Relaxed crystal structures

Ti2S3 (P63/mmc), relaxed in r2SCAN+rVV10:
{"group": "P6_3/mmc", "cell": {"a": 3.417, "c": 17.647}, "sites": [["Ti", "4e", 0, 0, 0.1583], ["S", "2c", "1/3", "2/3", 0.25], ["S", "4f", "1/3", "2/3", 0.5824]]}

Ti3S4 (P-3m1), relaxed in r2SCAN+rVV10:
{"group": "P-3m1", "cell": {"a": 3.394, "c": 11.92}, "sites": [["Ti", "1a", 0, 0, 0], ["Ti", "2c", 0, 0, 0.2648], ["S", "2d", "1/3", "2/3", 0.1274], ["S", "2d", "1/3", "2/3", 0.6222]]}

Ti4S5 (P63/mmc), relaxed in r2SCAN+rVV10:
{"group": "P6_3/mmc", "cell": {"a": 3.289, "c": 31.137}, "sites": [["Ti", "4e", 0, 0, 0.1987], ["Ti", "4e", 0, 0, 0.093], ["S", "2c", "1/3", "2/3", 0.25], ["S", "4f", "1/3", "2/3", 0.1483], ["S", "4f", "1/3", "2/3", 0.0469]]}

Ti2Nb2S5 (P63/mmc), relaxed in r2SCAN+rVV10:
{"group": "P6_3/mmc", "cell": {"a": 3.281, "c": 31.632}, "sites": [["Ti", "4e", 0, 0, 0.1994], ["Nb", "4e", 0, 0, 0.0962], ["S", "2c", "1/3", "2/3", 0.25], ["S", "4f", "1/3", "2/3", 0.1496], ["S", "4f", "1/3", "2/3", 0.0468]]}

Ti3S7 (P-3), relaxed in r2SCAN+rVV10:
{"group": "P-3", "cell": {"a": 9.009, "c": 5.552}, "sites": [["Ti", "6g", 0.2811, 0.8563, -0.0006], ["S", "6g", 0.1913, 0.2389, 0.2411], ["S", "6g", 0.4754, 0.0939, 0.2556], ["S", "2d", "1/3", "2/3", 0.2526]]}

Ti9S28 (P321), relaxed in r2SCAN+rVV10:
{"group": "P321", "cell": {"a": 9.077, "c": 10.891}, "sites": [["Ti", "1a", 0, 0, 0], ["Ti", "2c", 0, 0, 0.2758], ["Ti", "6g", 0.3138, 0.8655, 0.2728], ["S", "6g", 0.1538, 0.2322, 0.141], ["S", "6g", 0.4559, 0.1299, 0.1497], ["S", "2d", "1/3", "2/3", 0.1371], ["S", "6g", 0.8063, 0.7534, 0.4132], ["S", "6g", 0.5393, 0.906, 0.3797], ["S", "2d", "1/3", "2/3", 0.7668]]}

Ti15S28 (P321), relaxed in r2SCAN+rVV10:
{"group": "P321", "cell": {"a": 9.013, "c": 11.948}, "sites": [["Ti", "1a", 0, 0, 0], ["Ti", "2c", 0, 0, 0.2555], ["Ti", "6g", 0.2988, 0.8631, 0.2504], ["Ti", "6g", 0.7177, 0.1496, 0.2475], ["S", "6g", 0.185, 0.2348, 0.1285], ["S", "6g", 0.4782, 0.0961, 0.1283], ["S", "2d", "1/3", "2/3", 0.1303], ["S", "6g", 0.8079, 0.7584, 0.3673], ["S", "6g", 0.528, 0.9056, 0.3652], ["S", "2d", "1/3", "2/3", 0.6325]]}

Ti27S52 (C2), relaxed in r2SCAN+rVV10:
{"group": "C2", "cell": {"a": 12.29, "b": 21.287, "c": 12.109, "beta": 98.83}, "sites": [["Ti", "2a", 0, 0, 0], ["Ti", "4c", 0.0035, 0.5776, 0.752], ["Ti", "4c", 0.0356, 0.1566, 0.748], ["Ti", "4c", 0.0388, 0.9998, 0.2546], ["Ti", "4c", 0.0737, 0.4235, 0.2459], ["Ti", "4c", 0.0751, 0.7318, 0.7516], ["Ti", "4c", 0.1159, 0.3064, 0.7536], ["Ti", "4c", 0.121, 0.8441, 0.2508], ["Ti", "4c", 0.1547, 0.2703, 0.2454], ["Ti", "4c", 0.1598, 0.8849, 0.7478], ["Ti", "4c", 0.19, 0.4589, 0.7482], ["Ti", "4c", 0.192, 0.6906, 0.2477], ["Ti", "4c", 0.2309, 0.1194, 0.2506], ["Ti", "4c", 0.2367, 0.0369, 0.7493], ["S", "4c", 0.0189, 0.2441, 0.3664], ["S", "4c", 0.0199, 0.3334, 0.1308], ["S", "4c", 0.0199, 0.9118, 0.8715], ["S", "4c", 0.0212, 0.8216, 0.6369], ["S", "4c", 0.0557, 0.6665, 0.367], ["S", "4c", 0.0584, 0.4871, 0.8701], ["S", "4c", 0.06, 0.3968, 0.6336], ["S", "4c", 0.0604, 0.7564, 0.1312], ["S", "4c", 0.0928, 0.0639, 0.8716], ["S", "4c", 0.0949, 0.09, 0.3673], ["S", "4c", 0.0975, 0.1797, 0.1299], ["S", "4c", 0.099, 0.9747, 0.6318], ["S", "4c", 0.1318, 0.5122, 0.3664], ["S", "4c", 0.1346, 0.6017, 0.1311], ["S", "4c", 0.1347, 0.6421, 0.8689], ["S", "4c", 0.1387, 0.5514, 0.6363], ["S", "4c", 0.1714, 0.2175, 0.87], ["S", "4c", 0.1717, 0.0242, 0.1283], ["S", "4c", 0.172, 0.9353, 0.3683], ["S", "4c", 0.1744, 0.1278, 0.6362], ["S", "4c", 0.2084, 0.3593, 0.3673], ["S", "4c", 0.2102, 0.7957, 0.87], ["S", "4c", 0.2116, 0.449, 0.13], ["S", "4c", 0.2136, 0.7059, 0.6329], ["S", "4c", 0.2493, 0.3713, 0.8699], ["S", "4c", 0.2493, 0.7816, 0.3673]]}

Ti7S13 (P321), relaxed in r2SCAN+rVV10:
{"group": "P321", "cell": {"a": 9.081, "c": 12.085}, "sites": [["Ti", "2c", 0, 0, 0.2407], ["Ti", "6g", 0.2809, 0.8897, 0.2643], ["Ti", "6g", 0.6939, 0.1308, 0.2461], ["S", "6g", 0.1845, 0.2465, 0.1334], ["S", "6g", 0.4685, 0.0926, 0.132], ["S", "6g", 0.8271, 0.7641, 0.3708], ["S", "6g", 0.5154, 0.8934, 0.3595], ["S", "2d", "1/3", "2/3", 0.6366]]}

Ti7S6 (P63/mmc), relaxed in r2SCAN+D4:
{"group": "P6_3/mmc", "cell": {"a": 3.255, "c": 46.032}, "sites": [["Ti", "2d", "1/3", "2/3", 0.75], ["Ti", "4f", "1/3", "2/3", 0.6804], ["Ti", "4f", "1/3", "2/3", 0.6108], ["Ti", "4e", 0, 0, 0.0617], ["S", "4f", "1/3", "2/3", 0.2152], ["S", "4f", "1/3", "2/3", 0.1454], ["S", "4f", "1/3", "2/3", 0.0313]]}

Ti15S28 (R32), relaxed in r2SCAN+rVV10:
{"group": "R32", "cell": {"a": 9.015, "c": 35.794}, "sites": [["Ti", "3a", 0, 0, 0], ["Ti", "6c", 0, 0, 0.0854], ["Ti", "18f", 0.7008, 0.1367, 0.0835], ["Ti", "18f", 0.2814, 0.8503, 0.0826], ["S", "18f", 0.8152, 0.7657, 0.0429], ["S", "18f", 0.5219, 0.9041, 0.0428], ["S", "6c", 0, 0, 0.2899], ["S", "18f", 0.1934, 0.2413, 0.1229], ["S", "18f", 0.4709, 0.0941, 0.1218], ["S", "6c", 0, 0, 0.4552]]}

Ti15S28 (P312), relaxed in r2SCAN+D4:
{"group": "P312", "cell": {"a": 9.032, "c": 11.975}, "sites": [["Ti", "1a", 0, 0, 0], ["Ti", "2g", 0, 0, 0.2482], ["Ti", "6l", 0.2976, 0.8627, 0.2491], ["Ti", "6l", 0.7201, 0.1503, 0.2483], ["S", "6l", 0.1915, 0.2356, 0.1251], ["S", "6l", 0.4769, 0.0952, 0.1293], ["S", "2h", "1/3", "2/3", 0.1322], ["S", "6l", 0.8083, 0.7622, 0.3655], ["S", "6l", 0.5284, 0.9062, 0.3634], ["S", "2i", "2/3", "1/3", 0.365]]}

Ti15S28 (P312), relaxed in r2SCAN+rVV10:
{"group": "P312", "cell": {"a": 9.023, "c": 11.912}, "sites": [["Ti", "1a", 0, 0, 0], ["Ti", "2g", 0, 0, 0.2495], ["Ti", "6l", 0.2974, 0.8626, 0.2499], ["Ti", "6l", 0.7199, 0.1501, 0.2491], ["S", "6l", 0.1918, 0.2359, 0.1252], ["S", "6l", 0.4767, 0.0952, 0.1292], ["S", "2h", "1/3", "2/3", 0.132], ["S", "6l", 0.8081, 0.7621, 0.3673], ["S", "6l", 0.5284, 0.9062, 0.3651], ["S", "2i", "2/3", "1/3", 0.3666]]}

Ti15S28 (P-3), relaxed in r2SCAN+rVV10:
{"group": "P-3", "cell": {"a": 9.026, "c": 11.476}, "sites": [["Ti", "1a", 0, 0, 0], ["Ti", "2c", 0, 0, 0.2532], ["Ti", "6g", 0.2977, 0.8625, 0.2524], ["Ti", "6g", 0.7186, 0.1497, 0.251], ["S", "6g", 0.1912, 0.2391, 0.1241], ["S", "6g", 0.4775, 0.0959, 0.1265], ["S", "2d", "1/3", "2/3", 0.1282], ["S", "6g", 0.8088, 0.7612, 0.3738], ["S", "6g", 0.5278, 0.9059, 0.3719], ["S", "2d", "1/3", "2/3", 0.6254]]}

Ti15S28 (P-1), relaxed in r2SCAN+rVV10:
{"group": "P-1", "cell": {"a": 12.293, "b": 11.82, "c": 8.239, "alpha": 68.98, "beta": 46.4, "gamma": 76.16}, "sites": [["Ti", "1a", 0, 0, 0], ["Ti", "1f", 0.5, 0, 0.5], ["Ti", "1h", 0.5, 0.5, 0.5], ["Ti", "2i", 0.7813, 0.9281, 0.5087], ["Ti", "2i", 0.0695, 0.86, 0.5001], ["Ti", "2i", 0.3667, 0.7835, 0.4937], ["Ti", "2i", 0.6426, 0.7046, 0.5094], ["Ti", "2i", 0.9231, 0.6362, 0.5082], ["Ti", "2i", 0.2119, 0.5765, 0.5034], ["S", "2i", 0.8934, 0.1317, 0.2481], ["S", "2i", 0.1785, 0.0594, 0.2501], ["S", "2i", 0.464, 0.9879, 0.2517], ["S", "2i", 0.7502, 0.9155, 0.2489], ["S", "2i", 0.0369, 0.845, 0.2485], ["S", "2i", 0.3184, 0.7747, 0.2583], ["S", "2i", 0.6081, 0.7009, 0.253], ["S", "2i", 0.8912, 0.6295, 0.2546], ["S", "2i", 0.1768, 0.5607, 0.2532], ["S", "2i", 0.4627, 0.4904, 0.2514], ["S", "2i", 0.7477, 0.4156, 0.2537], ["S", "2i", 0.0349, 0.3427, 0.2562], ["S", "2i", 0.3212, 0.2746, 0.2505], ["S", "2i", 0.6026, 0.2015, 0.2572]]}
